Relaxed surfaces of Hf2N2Po (P21/c)

Miller indices refer to the conventional cell with roughly a = 6.6 Å, b = 4.1 Å, c = 7.3 Å, beta = 106.1°. A slab's termination, or an adsorbate's site, needn't be the most stable one. Unless it was free, the lattice is the bulk crystal's, which may come from another functional.

A (100) slab (16 Hf, 16 N and 8 Po atoms), relaxed in r2SCAN with the first 12 atoms held:
40
Lattice="7.4013 0 0 0 8.0118 0 0 0 27.796" pbc="T T F"
Hf 3.699 1 11.585
Hf 7.4 1.003 11.585
Hf 3.699 5.005 11.585
Hf 7.4 5.009 11.585
Po 1.849 0 13.898
Po 5.55 2.003 13.898
Po 1.849 4.006 13.898
Po 5.55 6.009 13.898
Hf 0 3.006 16.211
Hf 3.7 3.002 16.211
Hf 0 7.012 16.211
Hf 3.7 7.008 16.211
Po 5.538 1.011 7.496
Po 1.837 4.998 7.496
Hf 5.549 2.93 9.83
Hf 1.848 3.079 9.83
Hf 1.848 6.931 9.826
Hf 5.548 7.09 9.826
N 1.849 1.009 10.436
N 5.549 5 10.436
N 5.55 0.987 10.75
N 3.7 3.003 10.798
N 7.4 3.006 10.798
N 1.849 5.021 10.75
N 3.698 7.01 10.79
N 7.399 7.01 10.79
N 3.699 1 16.836
N 7.4 5.008 16.836
N 0 1.001 17.112
N 3.7 5.008 17.112
N 1.851 2.996 17.222
N 5.552 3.013 17.222
N 1.848 7.002 17.213
N 5.549 7.019 17.213
Hf 1.945 1.002 17.944
Hf 5.456 1 17.942
Hf 1.755 5.009 17.942
Hf 5.645 5.007 17.944
Po 3.702 0.988 20.322
Po 0.001 5.021 20.322

A (100) slab (8 Hf, 8 N and 4 Po atoms), relaxed in r2SCAN with the first 6 atoms held:
20
Lattice="4.0059 0 0 0 7.4013 0 0 0 27.796" pbc="T T F"
Hf 3.006 3.699 11.585
Hf 3.002 7.4 11.585
Po 0 1.849 13.898
Po 2.003 5.55 13.898
Hf 1 0 16.211
Hf 1.003 3.7 16.211
Po 1.002 7.4 7.458
Hf 1.001 1.745 9.862
Hf 1 5.654 9.862
N 2.995 1.827 10.561
N 3.012 5.571 10.56
N 1.002 3.699 10.728
N 1.001 7.4 10.956
N 3.003 -0.001 16.84
N 3.005 3.7 17.068
N 1.009 1.828 17.236
N 0.992 5.572 17.235
Hf 3.003 1.745 17.934
Hf 3.004 5.655 17.934
Po 3.005 7.4 20.338

A (100) slab (8 Hf, 8 N and 4 Po atoms), relaxed in r2SCAN with the first 8 atoms held:
20
Lattice="4.0059 0 0 0 7.4013 0 0 0 25.4829" pbc="T T F"
Po 0 0 11.585
Po 2.003 3.701 11.585
Hf 1.003 1.851 13.898
Hf 1 5.552 13.898
N 2.996 1.85 14.66
N 3.013 5.551 14.66
N 0.993 3.7 14.908
N 1.01 7.4 14.908
Hf 1.005 0 7.604
Hf 0.998 3.701 7.604
N 2.997 0 8.258
N 3.012 3.701 8.258
N 1.001 1.851 8.538
N 1.001 5.551 8.538
Hf 3.004 1.851 9.309
Hf 3.005 5.551 9.309
Hf 3.004 0 15.678
Hf 3.004 3.7 15.678
Po 3.008 1.85 18.181
Po 3.001 5.551 18.181
